Relaxed structures from a DFT study of the fcc Cu(111) / 2.7 O atoms per nm² / hcp Ru(0001) junction

They can include metastable forms and reference structures, such as a clean host or a free molecule. Learned potentials proposed many of the starting structures, and made any amorphous part.

The stack (Cu62O2Ru60), relaxed in r2SCAN under constraints:
124
Lattice="9.2423 0 0 -4.6212 8.0041 0 0 0 33" pbc="T T F"
Cu 5.332 0.205 6.5
Cu 2.844 0.821 6.5
Cu 0.355 1.437 6.5
Cu 7.109 2.052 6.5
Cu 4.621 2.668 6.5
Cu 2.133 3.284 6.5
Cu -0.355 3.899 6.5
Cu 6.399 4.515 6.5
Cu 3.91 5.131 6.5
Cu 1.422 5.747 6.5
Cu -1.066 6.362 6.5
Cu -3.555 6.978 6.5
Cu 3.199 7.594 6.5
Cu 1.422 0.41 8.544
Cu 8.176 1.026 8.544
Cu 5.688 1.642 8.544
Cu 3.199 2.258 8.544
Cu 0.711 2.873 8.544
Cu -1.777 3.489 8.544
Cu 4.977 4.105 8.544
Cu 2.488 4.72 8.544
Cu 0 5.336 8.544
Cu -2.488 5.952 8.544
Cu 4.266 6.567 8.544
Cu 1.777 7.183 8.544
Cu -0.711 7.799 8.544
Cu 6.742 0.6 10.581
Cu 4.229 1.235 10.56
Cu 1.733 1.853 10.554
Cu -0.728 2.471 10.563
Cu 6.031 3.054 10.567
Cu 3.549 3.674 10.57
Cu 1.085 4.323 10.556
Cu -1.39 4.944 10.57
Cu 5.347 5.533 10.594
Cu 2.856 6.135 10.571
Cu 0.346 6.778 10.605
Cu -2.148 7.357 10.635
Cu 4.618 7.972 10.599
Cu 6.534 4.477 12.546
Cu 5.227 0.288 12.597
Cu 2.685 0.845 12.567
Cu 0.252 1.39 12.592
Cu 7.124 2.033 12.608
Cu 4.617 2.663 12.635
Cu 2.106 3.287 12.612
Cu -0.269 3.944 12.575
Cu 3.981 5.043 12.607
Cu 1.446 5.798 12.624
Cu 3.156 7.529 12.617
Cu -1.047 6.406 12.788
Cu -3.595 6.911 12.79
Cu 1.271 2.043 14.646
Cu -1.175 3.212 14.645
Cu 5.539 4.583 14.648
Cu 8.081 0.728 14.669
Cu 3.704 0.834 14.668
Cu 5.838 2.012 14.694
Cu 3.433 3.365 14.692
Cu 1.154 4.553 14.663
Cu 3.303 6.005 14.667
Cu 1.266 7.365 14.658
O -1.139 5.965 15.52
O -3.481 7.305 15.525
Ru -1.89 7.358 16.742
Ru 0.394 0.683 16.773
Ru 5.049 0.669 16.847
Ru 2.72 2.007 16.835
Ru 0.406 3.285 16.827
Ru 5.019 3.318 16.847
Ru -1.923 4.604 16.757
Ru 2.709 4.664 16.848
Ru 0.432 5.993 16.766
Ru 4.969 5.969 16.78
Ru 2.68 7.328 16.843
Ru 7.335 1.995 16.854
Ru 3.475 0.645 18.901
Ru 8.119 0.655 18.914
Ru 1.169 1.979 18.926
Ru 5.793 1.993 18.947
Ru -1.144 3.338 18.919
Ru 3.482 3.326 18.936
Ru 1.159 4.666 18.9
Ru 5.799 4.674 18.89
Ru -1.146 6 18.942
Ru 3.487 5.996 18.925
Ru 1.162 7.315 18.933
Ru -3.44 7.327 18.95
Ru 0.404 0.656 21.078
Ru 5.023 0.658 21.089
Ru 2.715 1.993 21.089
Ru 7.34 1.993 21.068
Ru 0.407 3.322 21.086
Ru 5.027 3.332 21.073
Ru -1.908 4.658 21.093
Ru 2.71 4.663 21.068
Ru 0.399 5.991 21.078
Ru 5.021 5.992 21.093
Ru -1.906 7.328 21.087
Ru 2.706 7.329 21.087
Ru 3.478 0.657 23.226
Ru 8.1 0.657 23.226
Ru 1.168 1.991 23.226
Ru 5.789 1.991 23.226
Ru -1.143 3.325 23.226
Ru 3.478 3.325 23.226
Ru 1.168 4.659 23.226
Ru 5.789 4.659 23.226
Ru -1.143 5.993 23.226
Ru 3.479 5.993 23.226
Ru -3.453 7.327 23.226
Ru 1.168 7.327 23.226
Ru 0.398 0.657 25.372
Ru 5.019 0.657 25.372
Ru 2.708 1.991 25.372
Ru 7.329 1.991 25.372
Ru 0.398 3.325 25.372
Ru 5.019 3.325 25.372
Ru -1.913 4.659 25.372
Ru 2.708 4.659 25.372
Ru 0.398 5.993 25.372
Ru 5.019 5.993 25.372
Ru -1.913 7.327 25.372
Ru 2.708 7.327 25.372

The stack (Cu64O2Ru60), relaxed in r2SCAN under constraints:
126
Lattice="9.2423 0 0 -4.6212 8.0041 0 0 0 33" pbc="T T F"
Cu 5.332 0.205 6.5
Cu 2.844 0.821 6.5
Cu 0.355 1.437 6.5
Cu 7.109 2.052 6.5
Cu 4.621 2.668 6.5
Cu 2.133 3.284 6.5
Cu -0.355 3.899 6.5
Cu 6.399 4.515 6.5
Cu 3.91 5.131 6.5
Cu 1.422 5.747 6.5
Cu -1.066 6.362 6.5
Cu -3.555 6.978 6.5
Cu 3.199 7.594 6.5
Cu 1.422 0.41 8.544
Cu 8.176 1.026 8.544
Cu 5.688 1.642 8.544
Cu 3.199 2.258 8.544
Cu 0.711 2.873 8.544
Cu -1.777 3.489 8.544
Cu 4.977 4.105 8.544
Cu 2.488 4.72 8.544
Cu 0 5.336 8.544
Cu -2.488 5.952 8.544
Cu 4.266 6.567 8.544
Cu 1.777 7.183 8.544
Cu -0.711 7.799 8.544
Cu 5.316 5.477 10.55
Cu -2.059 7.407 10.515
Cu 4.604 7.979 10.537
Cu 6.745 0.611 10.575
Cu 4.299 1.246 10.592
Cu 1.741 1.851 10.572
Cu -0.756 2.475 10.594
Cu 6.03 3.077 10.612
Cu 3.518 3.657 10.618
Cu 1.028 4.299 10.609
Cu -1.435 4.946 10.617
Cu 2.828 6.095 10.565
Cu 0.391 6.774 10.609
Cu -3.395 6.868 12.378
Cu 2.904 0.929 12.538
Cu 3.104 7.507 12.528
Cu 0.202 1.422 12.555
Cu 5.311 0.213 12.727
Cu 7.023 1.978 12.679
Cu 4.591 2.711 12.716
Cu 2.039 3.322 12.687
Cu -0.432 3.862 12.712
Cu 6.447 4.493 12.706
Cu 3.94 5.094 12.659
Cu 1.401 5.699 12.703
Cu -0.972 6.379 12.669
O 1.452 0.31 13.786
Cu 4.567 6.845 14.278
Cu 7.347 0.357 14.79
Cu 5.273 1.61 14.845
Cu -1.639 2.924 14.83
Cu 3.069 2.894 14.849
Cu 0.705 4.208 14.85
Cu 5.257 4.16 14.799
Cu -1.546 5.393 14.819
Cu 2.768 5.458 14.823
Cu 0.617 6.836 14.813
Cu 3.165 0.19 14.862
Cu 0.697 1.758 14.914
O -3.844 6.897 15.951
Ru 4.568 0.212 17.022
Ru -0.112 0.299 17.011
Ru 6.874 1.57 17.032
Ru -0.081 2.889 17.035
Ru 4.55 2.898 17.04
Ru -2.369 4.197 17.033
Ru 2.258 4.205 17.041
Ru 4.511 5.477 17.006
Ru -0.057 5.56 17.031
Ru -2.243 6.883 17.04
Ru 2.214 6.894 17.012
Ru 2.273 1.581 17.053
Ru 3.024 0.215 19.128
Ru 7.645 0.219 19.113
Ru 0.702 1.546 19.117
Ru 5.336 1.554 19.13
Ru 3.02 2.883 19.148
Ru 0.709 4.223 19.127
Ru 5.325 4.23 19.119
Ru -1.599 5.553 19.126
Ru 3.022 5.557 19.112
Ru 0.713 6.888 19.136
Ru -1.604 2.886 19.155
Ru -3.912 6.891 19.17
Ru -0.062 0.219 21.293
Ru 4.561 0.217 21.284
Ru 6.873 1.547 21.286
Ru 2.25 1.553 21.305
Ru -0.058 2.884 21.286
Ru 4.563 2.887 21.286
Ru -2.371 4.216 21.303
Ru 2.253 4.223 21.284
Ru -0.061 5.554 21.286
Ru 4.559 5.552 21.29
Ru -2.368 6.887 21.293
Ru 2.248 6.887 21.299
Ru 3.016 0.216 23.437
Ru 7.637 0.216 23.437
Ru 0.705 1.55 23.437
Ru 5.326 1.55 23.437
Ru -1.605 2.884 23.437
Ru 3.016 2.884 23.437
Ru 0.705 4.218 23.437
Ru 5.326 4.218 23.437
Ru -1.605 5.552 23.437
Ru 3.016 5.552 23.437
Ru -3.916 6.886 23.437
Ru 0.705 6.886 23.437
Ru -0.065 0.216 25.584
Ru 4.556 0.216 25.584
Ru 2.246 1.55 25.584
Ru 6.867 1.55 25.584
Ru -0.065 2.884 25.584
Ru 4.556 2.884 25.584
Ru -2.376 4.218 25.584
Ru 2.246 4.218 25.584
Ru -0.065 5.552 25.584
Ru 4.556 5.552 25.584
Ru -2.376 6.886 25.584
Ru 2.246 6.886 25.584

The stack (Cu64O2Ru60), relaxed in r2SCAN under constraints:
126
Lattice="9.2423 0 0 -4.6212 8.0041 0 0 0 33" pbc="T T F"
Cu 5.332 0.205 6.5
Cu 2.844 0.821 6.5
Cu 0.355 1.437 6.5
Cu 7.109 2.052 6.5
Cu 4.621 2.668 6.5
Cu 2.133 3.284 6.5
Cu -0.355 3.899 6.5
Cu 6.399 4.515 6.5
Cu 3.91 5.131 6.5
Cu 1.422 5.747 6.5
Cu -1.066 6.362 6.5
Cu -3.555 6.978 6.5
Cu 3.199 7.594 6.5
Cu 1.422 0.41 8.544
Cu 8.176 1.026 8.544
Cu 5.688 1.642 8.544
Cu 3.199 2.258 8.544
Cu 0.711 2.873 8.544
Cu -1.777 3.489 8.544
Cu 4.977 4.105 8.544
Cu 2.488 4.72 8.544
Cu 0 5.336 8.544
Cu -2.488 5.952 8.544
Cu 4.266 6.567 8.544
Cu 1.777 7.183 8.544
Cu -0.711 7.799 8.544
Cu -0.743 2.473 10.538
Cu 6.75 0.578 10.567
Cu 4.292 1.215 10.603
Cu 1.822 1.857 10.564
Cu 6.012 3.094 10.587
Cu 3.567 3.692 10.591
Cu 1.045 4.294 10.587
Cu -1.461 4.947 10.581
Cu 5.33 5.557 10.602
Cu 2.839 6.113 10.592
Cu 0.358 6.739 10.599
Cu -2.103 7.398 10.591
Cu -4.603 7.994 10.555
Cu 0.422 1.545 12.466
Cu 6.98 2.052 12.533
Cu 2.128 3.357 12.628
Cu -0.459 3.934 12.572
Cu -3.455 7.01 12.63
Cu 3.253 7.48 12.552
Cu 5.327 0.108 12.652
Cu 2.843 0.861 12.677
Cu 4.581 2.617 12.684
Cu 6.364 4.503 12.697
Cu 3.988 5.11 12.678
Cu 1.454 5.703 12.698
Cu -1.048 6.352 12.7
O 8.242 1.128 13.821
Cu 0.765 0.539 14.661
Cu 3.033 2.42 14.709
Cu 0.615 4.152 14.674
Cu 5.129 1.157 14.828
Cu 5.137 3.754 14.806
Cu -1.741 5.102 14.802
Cu 2.852 5.136 14.82
Cu 5.139 6.183 14.804
Cu 0.515 6.569 14.802
Cu -1.676 7.641 14.808
Cu 7.385 2.607 14.88
Cu 2.714 7.711 14.913
O 1.093 2.381 15.458
Ru 2.033 1.101 16.992
Ru 6.656 1.113 17.019
Ru -0.261 2.436 17.021
Ru 4.373 2.436 17.009
Ru 2.026 3.761 16.998
Ru 6.656 3.78 17.002
Ru -0.28 5.138 16.994
Ru 4.35 5.085 17.012
Ru -2.594 6.434 16.991
Ru 2.029 6.435 17.005
Ru 4.341 7.73 17.001
Ru -0.262 7.782 17.008
Ru 0.482 1.09 19.097
Ru 5.113 1.103 19.104
Ru 2.805 2.432 19.098
Ru 7.407 2.438 19.114
Ru 0.481 3.774 19.096
Ru 5.108 3.769 19.11
Ru -1.819 5.106 19.09
Ru 2.799 5.101 19.093
Ru 0.487 6.436 19.098
Ru 5.11 6.437 19.094
Ru -1.819 7.766 19.087
Ru 2.801 7.772 19.096
Ru 2.03 1.097 21.248
Ru 2.029 3.769 21.249
Ru 6.652 1.099 21.263
Ru -0.283 2.434 21.252
Ru 4.34 2.434 21.258
Ru 6.652 3.771 21.26
Ru -0.281 5.106 21.257
Ru 4.34 5.103 21.257
Ru -2.592 6.436 21.255
Ru 2.03 6.436 21.256
Ru -0.282 7.77 21.256
Ru 4.34 7.766 21.258
Ru 0.485 1.1 23.403
Ru 5.106 1.1 23.403
Ru 2.795 2.434 23.403
Ru 7.417 2.434 23.403
Ru 0.485 3.768 23.403
Ru 5.106 3.768 23.403
Ru -1.826 5.102 23.403
Ru 2.795 5.102 23.403
Ru 0.485 6.436 23.403
Ru 5.106 6.436 23.403
Ru -1.826 7.77 23.403
Ru 2.795 7.77 23.403
Ru 2.025 1.1 25.55
Ru 6.646 1.1 25.55
Ru -0.285 2.434 25.55
Ru 4.336 2.434 25.55
Ru 2.025 3.768 25.55
Ru 6.646 3.768 25.55
Ru -0.285 5.102 25.55
Ru 4.336 5.102 25.55
Ru -2.596 6.436 25.55
Ru 2.025 6.436 25.55
Ru -0.285 7.77 25.55
Ru 4.336 7.77 25.55

The stack (Cu63O2Ru60), relaxed in r2SCAN under constraints:
125
Lattice="9.2423 0 0 -4.6212 8.0041 0 0 0 33" pbc="T T F"
Cu 5.332 0.205 6.5
Cu 2.844 0.821 6.5
Cu 0.355 1.437 6.5
Cu 7.109 2.052 6.5
Cu 4.621 2.668 6.5
Cu 2.133 3.284 6.5
Cu -0.355 3.899 6.5
Cu 6.399 4.515 6.5
Cu 3.91 5.131 6.5
Cu 1.422 5.747 6.5
Cu -1.066 6.362 6.5
Cu -3.555 6.978 6.5
Cu 3.199 7.594 6.5
Cu 1.422 0.41 8.544
Cu 8.176 1.026 8.544
Cu 5.688 1.642 8.544
Cu 3.199 2.258 8.544
Cu 0.711 2.873 8.544
Cu -1.777 3.489 8.544
Cu 4.977 4.105 8.544
Cu 2.488 4.72 8.544
Cu 0 5.336 8.544
Cu -2.488 5.952 8.544
Cu 4.266 6.567 8.544
Cu 1.777 7.183 8.544
Cu -0.711 7.799 8.544
Cu 9.234 0.006 10.578
Cu 6.745 0.619 10.58
Cu 4.263 1.204 10.585
Cu 1.774 1.837 10.586
Cu -0.719 2.469 10.582
Cu 6.034 3.071 10.578
Cu 3.546 3.679 10.58
Cu 1.07 4.301 10.585
Cu -1.413 4.922 10.57
Cu 5.324 5.532 10.571
Cu 2.848 6.148 10.579
Cu 0.375 6.761 10.58
Cu -2.131 7.382 10.57
Cu 2.802 0.797 12.648
Cu 0.345 1.447 12.63
Cu 7.093 2.079 12.628
Cu 4.593 2.601 12.602
Cu 2.119 3.249 12.64
Cu -0.348 3.921 12.631
Cu 6.411 4.537 12.594
Cu 3.909 5.118 12.625
Cu 1.457 5.724 12.64
Cu -1.028 6.391 12.594
Cu -3.576 6.989 12.577
Cu 3.203 7.569 12.607
Cu 5.358 0.184 12.653
Cu 5.034 3.924 14.531
Cu -2.376 6.092 14.537
Cu 8.076 1.003 14.57
Cu 5.717 1.6 14.725
Cu 3.119 2.239 14.705
Cu 0.646 2.936 14.708
Cu -1.723 3.55 14.69
Cu 2.486 4.618 14.684
Cu 0.035 5.435 14.721
Cu 1.846 7.086 14.699
Cu -0.725 7.917 14.677
O 5.105 5.617 15.619
O 0.384 0.276 15.667
Ru 2.024 0.279 16.836
Ru 6.505 0.288 16.949
Ru -0.401 1.647 16.929
Ru 4.24 1.569 16.933
Ru 4.175 4.244 16.918
Ru 1.866 5.612 16.948
Ru 4.162 6.926 16.884
Ru 6.536 2.875 16.96
Ru 1.948 2.974 16.954
Ru -0.414 4.228 16.959
Ru -2.648 5.552 16.98
Ru -0.409 6.905 16.957
Ru 4.988 0.25 19.047
Ru 2.67 1.578 19.018
Ru 7.311 1.589 19.049
Ru 0.375 2.918 19.042
Ru 4.979 2.931 19.019
Ru -1.955 6.935 19.004
Ru 2.685 6.923 19.022
Ru 0.369 0.245 19.05
Ru -1.938 4.25 19.06
Ru 2.681 4.267 19.059
Ru 0.366 5.584 19.07
Ru 4.975 5.603 19.058
Ru 1.912 0.256 21.204
Ru 6.528 0.253 21.201
Ru -0.396 1.583 21.195
Ru 4.214 1.589 21.176
Ru 1.916 2.924 21.206
Ru 6.526 2.913 21.199
Ru -0.404 4.251 21.192
Ru 4.221 4.258 21.194
Ru -2.712 5.589 21.214
Ru 1.907 5.594 21.208
Ru -0.411 6.923 21.188
Ru 4.218 6.928 21.205
Ru 0.365 0.253 23.344
Ru 4.987 0.253 23.344
Ru 2.676 1.587 23.344
Ru 7.297 1.587 23.344
Ru 0.365 2.921 23.344
Ru 4.987 2.921 23.344
Ru -1.945 4.255 23.344
Ru 2.676 4.255 23.344
Ru 0.365 5.589 23.344
Ru 4.987 5.589 23.344
Ru -1.945 6.923 23.344
Ru 2.676 6.923 23.344
Ru 1.906 0.253 25.49
Ru 6.527 0.253 25.49
Ru -0.405 1.587 25.49
Ru 4.216 1.587 25.49
Ru 1.906 2.921 25.49
Ru 6.527 2.921 25.49
Ru -0.405 4.255 25.49
Ru 4.216 4.255 25.49
Ru -2.715 5.589 25.49
Ru 1.906 5.589 25.49
Ru -0.405 6.923 25.49
Ru 4.216 6.923 25.49

The stack (Cu64O2Ru60), relaxed in r2SCAN under constraints:
126
Lattice="9.2423 0 0 -4.6212 8.0041 0 0 0 33" pbc="T T F"
Cu 5.332 0.205 6.5
Cu 2.844 0.821 6.5
Cu 0.355 1.437 6.5
Cu 7.109 2.052 6.5
Cu 4.621 2.668 6.5
Cu 2.133 3.284 6.5
Cu -0.355 3.899 6.5
Cu 6.399 4.515 6.5
Cu 3.91 5.131 6.5
Cu 1.422 5.747 6.5
Cu -1.066 6.362 6.5
Cu -3.555 6.978 6.5
Cu 3.199 7.594 6.5
Cu 1.422 0.41 8.544
Cu 8.176 1.026 8.544
Cu 5.688 1.642 8.544
Cu 3.199 2.258 8.544
Cu 0.711 2.873 8.544
Cu -1.777 3.489 8.544
Cu 4.977 4.105 8.544
Cu 2.488 4.72 8.544
Cu 0 5.336 8.544
Cu -2.488 5.952 8.544
Cu 4.266 6.567 8.544
Cu 1.777 7.183 8.544
Cu -0.711 7.799 8.544
Cu 6.736 0.617 10.58
Cu 4.251 1.242 10.589
Cu 1.763 1.822 10.585
Cu -0.722 2.446 10.594
Cu 6.046 3.079 10.59
Cu 3.552 3.676 10.558
Cu 1.06 4.291 10.569
Cu -1.397 4.92 10.592
Cu 5.358 5.533 10.573
Cu 2.838 6.139 10.564
Cu 0.353 6.772 10.582
Cu -2.118 7.38 10.604
Cu 4.618 7.983 10.581
Cu 5.284 0.247 12.624
Cu 0.355 1.456 12.631
Cu 2.143 3.233 12.599
Cu 6.457 4.525 12.646
Cu 3.948 5.098 12.555
Cu 1.406 5.707 12.593
Cu -3.499 6.91 12.639
Cu 3.09 7.552 12.579
Cu 2.853 0.818 12.672
Cu 7.083 2.074 12.661
Cu 4.635 2.702 12.65
Cu -0.34 3.862 12.651
Cu -1.033 6.353 12.676
O 4.517 7.877 13.864
Cu 2.591 4.621 14.504
Cu 1.569 7.182 14.583
Cu 5.663 1.683 14.745
Cu 3.328 2.291 14.734
Cu 0.802 2.864 14.738
Cu 5.116 4.215 14.671
Cu 0.04 5.225 14.716
Cu -2.446 6.024 14.749
Cu 1.487 0.528 14.829
Cu 8.01 1.112 14.836
Cu -1.733 3.527 14.783
Cu -0.752 7.787 14.769
O 3.04 6.232 15.76
Ru 4.676 6.223 16.925
Ru 4.569 0.9 17.01
Ru 2.217 2.231 17.01
Ru 6.89 2.209 17.002
Ru 4.544 3.492 17.004
Ru -0.068 3.596 17.016
Ru 2.201 4.848 17.005
Ru -2.389 4.884 17.007
Ru -0.105 6.275 17.017
Ru -2.348 7.536 17.013
Ru 2.242 7.631 17.008
Ru -0.009 0.942 17.058
Ru 3.02 0.898 19.097
Ru 7.638 0.897 19.112
Ru 0.703 2.239 19.132
Ru 5.331 2.231 19.123
Ru -1.606 3.56 19.116
Ru 3.012 3.577 19.087
Ru 0.706 4.902 19.099
Ru 5.317 4.904 19.064
Ru -1.607 6.223 19.123
Ru 3.025 6.233 19.128
Ru -3.92 7.546 19.081
Ru 0.72 7.573 19.095
Ru 2.25 2.234 21.25
Ru -2.38 7.566 21.248
Ru -0.057 0.896 21.276
Ru 4.558 0.893 21.25
Ru 6.868 2.228 21.261
Ru -0.065 3.572 21.261
Ru 4.557 3.56 21.272
Ru -2.383 4.895 21.255
Ru 2.246 4.9 21.269
Ru -0.067 6.236 21.269
Ru 4.56 6.228 21.263
Ru 2.251 7.563 21.268
Ru 3.01 0.896 23.409
Ru 7.631 0.896 23.409
Ru 0.699 2.23 23.409
Ru 5.32 2.23 23.409
Ru -1.611 3.564 23.409
Ru 3.01 3.564 23.409
Ru 0.699 4.898 23.409
Ru 5.32 4.898 23.409
Ru -1.611 6.232 23.409
Ru 3.01 6.232 23.409
Ru -3.922 7.566 23.409
Ru 0.699 7.566 23.409
Ru -0.071 0.896 25.556
Ru 4.55 0.896 25.556
Ru 2.24 2.23 25.556
Ru 6.861 2.23 25.556
Ru -0.071 3.564 25.556
Ru 4.55 3.564 25.556
Ru -2.381 4.898 25.556
Ru 2.24 4.898 25.556
Ru -0.071 6.232 25.556
Ru 4.55 6.232 25.556
Ru -2.381 7.566 25.556
Ru 2.24 7.566 25.556

One of the parted halves (Cu11O2Ru60), relaxed in r2SCAN with the first 24 atoms held:
73
Lattice="9.2423 0 0 -4.6212 8.0041 0 0 0 33" pbc="T T F"
Ru 3.056 0.373 23.32
Ru 7.677 0.373 23.32
Ru 0.746 1.707 23.32
Ru 5.367 1.707 23.32
Ru -1.565 3.041 23.32
Ru 3.056 3.041 23.32
Ru 0.746 4.375 23.32
Ru 5.367 4.375 23.32
Ru -1.565 5.709 23.32
Ru 3.056 5.709 23.32
Ru -3.876 7.043 23.32
Ru 0.746 7.043 23.32
Ru -0.025 0.373 25.466
Ru 4.597 0.373 25.466
Ru 2.286 1.707 25.466
Ru 6.907 1.707 25.466
Ru -0.025 3.041 25.466
Ru 4.597 3.041 25.466
Ru -2.335 4.375 25.466
Ru 2.286 4.375 25.466
Ru -0.025 5.709 25.466
Ru 4.597 5.709 25.466
Ru -2.335 7.043 25.466
Ru 2.286 7.043 25.466
O -0.869 7.043 13.81
Cu 3.134 0.54 14.737
Cu -1.487 5.541 14.736
Cu 0.789 7.043 14.71
Cu 7.527 0.452 14.814
Cu 5.381 1.743 14.844
Cu 0.773 1.872 14.815
Cu -1.554 3.006 14.801
Cu 3.068 3.077 14.801
Cu 5.395 4.212 14.815
Cu 0.762 4.34 14.843
Cu 2.909 5.631 14.814
O -3.864 7.044 15.628
Ru -0.034 0.402 16.861
Ru 4.597 0.358 16.948
Ru 2.315 1.727 16.909
Ru -2.306 4.355 16.909
Ru -0.024 5.724 16.947
Ru 4.587 5.681 16.861
Ru -2.293 7.043 16.869
Ru 2.246 7.043 16.892
Ru 6.918 1.713 16.953
Ru -0.028 3.036 16.953
Ru 4.594 3.046 16.953
Ru 2.297 4.369 16.953
Ru 3.049 0.366 18.994
Ru 7.695 0.367 18.994
Ru 0.745 1.693 18.998
Ru 5.369 1.703 19.011
Ru -1.56 3.04 19.035
Ru 3.062 3.043 19.035
Ru 0.748 4.38 19.011
Ru 5.366 4.389 18.998
Ru -1.572 5.715 18.994
Ru 3.073 5.715 18.994
Ru -3.867 7.043 19.032
Ru 0.747 7.043 19.03
Ru -0.021 0.372 21.177
Ru 4.597 0.373 21.171
Ru 2.291 1.709 21.185
Ru 6.914 1.703 21.168
Ru -0.018 3.037 21.169
Ru 4.603 3.045 21.169
Ru -2.33 4.372 21.185
Ru 2.293 4.378 21.168
Ru -0.024 5.709 21.171
Ru 4.6 5.71 21.177
Ru -2.33 7.043 21.178
Ru 2.29 7.043 21.184

One of the parted halves (Cu52O), relaxed in r2SCAN with the first 26 atoms held:
53
Lattice="9.2423 0 0 -4.6212 8.0041 0 0 0 33" pbc="T T F"
Cu 5.332 0.205 6.5
Cu 2.844 0.821 6.5
Cu 0.355 1.437 6.5
Cu 7.109 2.052 6.5
Cu 4.621 2.668 6.5
Cu 2.133 3.284 6.5
Cu -0.355 3.899 6.5
Cu 6.399 4.515 6.5
Cu 3.91 5.131 6.5
Cu 1.422 5.747 6.5
Cu -1.066 6.362 6.5
Cu -3.555 6.978 6.5
Cu 3.199 7.594 6.5
Cu 1.422 0.41 8.544
Cu 8.176 1.026 8.544
Cu 5.688 1.642 8.544
Cu 3.199 2.258 8.544
Cu 0.711 2.873 8.544
Cu -1.777 3.489 8.544
Cu 4.977 4.105 8.544
Cu 2.488 4.72 8.544
Cu 0 5.336 8.544
Cu -2.488 5.952 8.544
Cu 4.266 6.567 8.544
Cu 1.777 7.183 8.544
Cu -0.711 7.799 8.544
Cu -2.137 7.382 10.55
Cu 6.746 0.605 10.566
Cu 4.252 1.231 10.559
Cu 1.777 1.856 10.592
Cu -0.712 2.453 10.564
Cu 6.038 3.075 10.566
Cu 3.546 3.693 10.588
Cu 1.068 4.301 10.586
Cu -1.417 4.922 10.56
Cu 5.31 5.527 10.594
Cu 2.835 6.143 10.587
Cu 0.363 6.752 10.593
Cu 4.615 7.985 10.559
Cu 5.312 0.214 12.576
Cu 2.835 0.796 12.576
Cu 0.343 1.412 12.574
Cu 7.103 2.045 12.587
Cu 4.652 2.631 12.568
Cu -0.406 3.878 12.565
Cu 6.412 4.511 12.577
Cu -1.087 6.368 12.575
Cu -3.542 6.977 12.574
Cu 3.204 7.631 12.566
Cu 2.103 3.191 12.68
Cu 3.989 5.145 12.678
Cu 1.354 5.806 12.678
O 2.479 4.712 13.699

One of the parted halves (Cu52O2), relaxed in r2SCAN with the first 26 atoms held:
54
Lattice="9.2423 0 0 -4.6212 8.0041 0 0 0 33" pbc="T T F"
Cu 5.332 0.205 6.5
Cu 2.844 0.821 6.5
Cu 0.355 1.437 6.5
Cu 7.109 2.052 6.5
Cu 4.621 2.668 6.5
Cu 2.133 3.284 6.5
Cu -0.355 3.899 6.5
Cu 6.399 4.515 6.5
Cu 3.91 5.131 6.5
Cu 1.422 5.747 6.5
Cu -1.066 6.362 6.5
Cu -3.555 6.978 6.5
Cu 3.199 7.594 6.5
Cu 1.422 0.41 8.544
Cu 8.176 1.026 8.544
Cu 5.688 1.642 8.544
Cu 3.199 2.258 8.544
Cu 0.711 2.873 8.544
Cu -1.777 3.489 8.544
Cu 4.977 4.105 8.544
Cu 2.488 4.72 8.544
Cu 0 5.336 8.544
Cu -2.488 5.952 8.544
Cu 4.266 6.567 8.544
Cu 1.777 7.183 8.544
Cu -0.711 7.799 8.544
Cu -0.706 2.447 10.548
Cu -1.422 4.918 10.541
Cu 5.328 5.525 10.549
Cu 6.752 0.604 10.575
Cu 4.268 1.221 10.6
Cu 1.785 1.841 10.567
Cu 6.02 3.061 10.588
Cu 3.541 3.683 10.576
Cu 1.077 4.308 10.612
Cu 2.832 6.154 10.583
Cu 0.355 6.766 10.57
Cu -2.119 7.402 10.578
Cu 4.606 7.989 10.589
Cu 3.959 5.136 12.543
Cu 5.31 0.227 12.608
Cu 0.33 1.426 12.557
Cu 7.135 2.085 12.556
Cu -0.385 3.889 12.561
Cu 6.413 4.51 12.571
Cu -1.11 6.322 12.554
Cu -3.54 6.951 12.561
Cu 2.814 0.738 12.661
Cu 4.686 2.695 12.668
Cu 2.061 3.322 12.67
Cu 1.384 5.669 12.677
Cu 3.289 7.6 12.691
O 3.18 2.253 13.697
O 1.772 7.173 13.704

One of the parted halves (Cu11O2Ru60), relaxed in r2SCAN with the first 24 atoms held:
73
Lattice="9.2423 0 0 -4.6212 8.0041 0 0 0 33" pbc="T T F"
Ru 3.056 0.373 23.32
Ru 7.677 0.373 23.32
Ru 0.746 1.707 23.32
Ru 5.367 1.707 23.32
Ru -1.565 3.041 23.32
Ru 3.056 3.041 23.32
Ru 0.746 4.375 23.32
Ru 5.367 4.375 23.32
Ru -1.565 5.709 23.32
Ru 3.056 5.709 23.32
Ru -3.876 7.043 23.32
Ru 0.746 7.043 23.32
Ru -0.025 0.373 25.466
Ru 4.597 0.373 25.466
Ru 2.286 1.707 25.466
Ru 6.907 1.707 25.466
Ru -0.025 3.041 25.466
Ru 4.597 3.041 25.466
Ru -2.335 4.375 25.466
Ru 2.286 4.375 25.466
Ru -0.025 5.709 25.466
Ru 4.597 5.709 25.466
Ru -2.335 7.043 25.466
Ru 2.286 7.043 25.466
O -0.766 1.671 13.804
O -0.833 7.046 13.802
Cu -1.59 3.078 14.748
Cu 0.795 7.039 14.75
Cu 7.608 0.336 14.768
Cu 3.081 0.474 14.767
Cu 0.825 1.776 14.771
Cu 3.08 3.079 14.822
Cu 5.332 4.318 14.843
Cu -1.559 5.63 14.769
Cu 3.027 5.647 14.842
Cu 5.341 1.759 14.853
Cu 0.805 4.378 14.853
Ru -0.01 0.357 16.93
Ru 4.603 0.374 16.948
Ru 2.285 1.694 16.887
Ru 6.911 1.71 16.947
Ru -0.018 3.044 16.948
Ru -2.323 4.382 16.873
Ru -0.018 5.71 16.95
Ru 4.615 5.733 16.923
Ru -2.35 7.043 16.929
Ru 2.294 7.053 16.874
Ru 4.601 3.041 16.952
Ru 2.288 4.374 16.952
Ru 3.056 0.372 19.008
Ru 7.684 0.368 19.002
Ru 0.751 1.703 19.009
Ru 5.373 1.703 19.003
Ru -1.562 3.044 19.018
Ru 3.059 3.038 19.023
Ru 0.745 4.375 19.004
Ru 5.371 4.385 19.012
Ru -1.567 5.708 19.003
Ru 3.068 5.714 19.012
Ru -3.87 7.046 18.991
Ru 0.752 7.043 19.019
Ru -0.021 0.372 21.173
Ru 4.601 0.372 21.174
Ru 2.291 1.707 21.17
Ru 6.912 1.707 21.174
Ru -0.021 3.04 21.175
Ru 4.601 3.041 21.17
Ru -2.332 4.375 21.167
Ru 2.291 4.375 21.171
Ru -0.02 5.709 21.174
Ru 4.602 5.71 21.172
Ru -2.331 7.042 21.174
Ru 2.292 7.042 21.166
